Relaxed structures: Fm-3m RbH(100) on Fd-3m Si(100)

4 cells of RbH(100) on 5 of Si(100), with [01-1] along [01-3]; the film is strained by +1.9% and +1.9% in the plane and −0.2% along its normal. The learned potential PET-MAD placed the film on the substrate, for up to three pairs of terminations. DFT then relaxed up to 6 Å on each side of the interface, with the rest of the substrate held and the rest of the film rigid, and the same atoms of each slab alone.

The interface (38 H, 28 Rb and 85 Si atoms), relaxed in r2SCAN+rVV10:
151
Lattice="3.8403 7.6806 0 -7.6806 3.8403 0 0 0 57.6" pbc="T T F"
H -1.918 1.659 6.883
H -5.758 5.5 6.883
H -1.918 5.5 6.883
H 1.923 5.5 6.883
H -1.918 9.34 6.883
H -5.766 3.691 8.033
H -1.926 3.691 8.033
H -5.766 7.531 8.033
H -1.926 7.531 8.033
H 1.915 7.531 8.033
Si -1.92 2.223 8.257
Si -5.761 6.063 8.257
Si -1.92 6.063 8.257
Si 1.92 6.063 8.257
Si -1.92 9.904 8.257
Si -0.001 1.895 9.548
Si -3.842 5.736 9.548
Si -0.001 5.736 9.548
Si -3.842 9.576 9.548
Si -0.001 9.576 9.548
Si -3.84 3.818 10.904
Si 0 3.818 10.904
Si -3.84 7.658 10.904
Si 0 7.658 10.904
Si -3.84 11.498 10.904
Si -5.761 3.842 12.26
Si -1.921 3.842 12.26
Si 1.92 3.842 12.26
Si -1.921 7.683 12.26
Si 1.92 7.683 12.26
Si -1.92 1.92 13.615
Si -5.76 5.76 13.615
Si -1.92 5.76 13.615
Si 1.92 5.76 13.615
Si -1.92 9.601 13.615
Si -3.84 1.92 14.973
Si 0 1.92 14.973
Si -3.84 5.76 14.973
Si 0 5.76 14.973
Si -3.84 9.601 14.973
Si 0 0 16.33
Si -3.84 3.84 16.33
Si 0 3.84 16.33
Si -3.84 7.681 16.33
Si 0 7.681 16.33
Si -5.76 3.84 17.688
Si -1.92 3.84 17.688
Si 1.92 3.84 17.688
Si -1.92 7.681 17.688
Si 1.92 7.681 17.688
Si -1.92 1.92 19.046
Si -5.76 5.76 19.046
Si -1.92 5.76 19.046
Si 1.92 5.76 19.046
Si -1.92 9.601 19.046
Si -3.84 1.92 20.404
Si 0 1.92 20.404
Si -3.84 5.76 20.404
Si 0 5.76 20.404
Si -3.84 9.601 20.404
Si 0 0 21.761
Si -3.84 3.84 21.761
Si 0 3.84 21.761
Si -3.84 7.681 21.761
Si 0 7.681 21.761
Si -5.76 3.84 23.119
Si -1.92 3.84 23.119
Si 1.92 3.84 23.119
Si -1.92 7.681 23.119
Si 1.92 7.681 23.119
Si -1.92 1.92 24.477
Si -5.76 5.76 24.477
Si -1.92 5.76 24.477
Si 1.92 5.76 24.477
Si -1.92 9.601 24.477
Si 0.01 1.971 25.803
Si -3.835 5.676 25.819
Si 0.002 5.833 25.837
Si -3.851 9.538 25.832
Si -3.848 1.948 25.889
Si -7.673 3.845 27.072
Si 0.041 3.923 27.15
Si -3.887 7.564 27.172
Si -3.851 3.84 27.313
Si 0.018 7.714 27.282
Si 2.034 7.704 28.537
Si -1.843 3.903 28.591
Si -5.871 3.962 28.606
Si -1.99 7.549 28.589
Si -5.787 7.59 28.571
Si -2.873 9.589 29.343
Si -1.118 1.954 29.745
Si 2.53 5.734 29.694
Si -1.152 5.756 29.846
Si -6.371 5.791 30.028
H -1.761 1.943 31.124
Rb -0.718 8.658 32.299
Rb -3.437 5.501 32.421
Rb 1.265 4.255 32.729
Rb -3.906 11.116 32.852
H -3.537 8.214 32.981
H -4.991 3.536 33.15
H 1.044 6.897 33.224
H 1.228 3.322 35.555
H -2.469 5.254 35.627
Rb -1.686 2.329 35.796
Rb -3.405 8.207 35.815
Rb -5.318 4.254 35.87
Rb 0.373 6.32 35.88
H 3.353 7.263 35.864
H -0.583 9.065 35.985
H -1.556 2.403 38.8
Rb 1.324 3.363 38.8
H -5.396 4.323 38.8
Rb -2.516 5.283 38.8
H 0.364 6.243 38.8
Rb 3.244 7.203 38.8
H -3.476 8.163 38.8
Rb -0.596 9.123 38.8
Rb -1.556 2.403 41.774
H 1.324 3.363 41.774
Rb -5.396 4.323 41.774
H -2.516 5.283 41.774
Rb 0.364 6.243 41.774
H 3.244 7.203 41.774
Rb -3.476 8.163 41.774
H -0.596 9.123 41.774
H -1.556 2.403 44.747
Rb 1.324 3.363 44.747
H -5.396 4.323 44.747
Rb -2.516 5.283 44.747
H 0.364 6.243 44.747
Rb 3.244 7.203 44.747
H -3.476 8.163 44.747
Rb -0.596 9.123 44.747
Rb -1.547 2.411 47.719
H 1.323 3.362 47.735
Rb -5.387 4.331 47.719
H -2.517 5.282 47.735
Rb 0.373 6.252 47.719
H 3.243 7.202 47.735
Rb -3.467 8.172 47.719
H -0.597 9.123 47.735
H -1.561 2.393 50.621
H -5.401 4.314 50.621
H 0.36 6.234 50.621
H -3.481 8.154 50.621
Rb 1.322 3.36 50.69
Rb -2.519 5.281 50.69
Rb 3.242 7.201 50.69
Rb -0.599 9.121 50.69

The strained slab of Fm-3m RbH(100) alone (28 H and 28 Rb atoms), relaxed in r2SCAN+rVV10:
56
Lattice="3.8403 7.6806 0 -7.6806 3.8403 0 0 0 32" pbc="T T F"
Rb 1.254 3.416 7.085
Rb -2.59 5.331 7.1
Rb 3.171 7.252 7.101
Rb -0.674 9.175 7.085
H -1.636 2.439 7.151
H -5.475 4.37 7.16
H 0.291 6.282 7.163
H -3.549 8.205 7.16
H 1.264 3.424 10.043
H -2.566 5.331 10.046
H -0.657 9.184 10.04
Rb -1.617 2.465 10.058
Rb -5.463 4.382 10.071
Rb 0.315 6.311 10.069
H 3.195 7.259 10.055
Rb -3.534 8.207 10.067
H -1.618 2.456 13.026
Rb 1.262 3.416 13.026
H -5.459 4.376 13.026
Rb -2.578 5.336 13.026
H 0.302 6.296 13.026
Rb 3.182 7.257 13.026
H -3.538 8.217 13.026
Rb -0.658 9.177 13.026
Rb -1.618 2.456 15.999
H 1.262 3.416 15.999
Rb -5.459 4.376 15.999
H -2.578 5.336 15.999
Rb 0.302 6.296 15.999
H 3.182 7.257 15.999
Rb -3.538 8.217 15.999
H -0.658 9.177 15.999
H -1.618 2.456 18.973
Rb 1.262 3.416 18.973
H -5.459 4.376 18.973
Rb -2.578 5.336 18.973
H 0.302 6.296 18.973
Rb 3.182 7.257 18.973
H -3.538 8.217 18.973
Rb -0.658 9.177 18.973
Rb -1.609 2.465 21.944
Rb -5.449 4.385 21.944
Rb 0.311 6.305 21.944
Rb -3.529 8.225 21.944
H 1.261 3.415 21.961
H -2.579 5.335 21.961
H 3.181 7.255 21.961
H -0.659 9.176 21.961
H -1.623 2.447 24.847
H -5.463 4.367 24.847
H 0.297 6.287 24.847
H -3.543 8.207 24.847
Rb 1.259 3.414 24.915
Rb -2.581 5.334 24.915
Rb 3.18 7.254 24.915
Rb -0.661 9.174 24.915
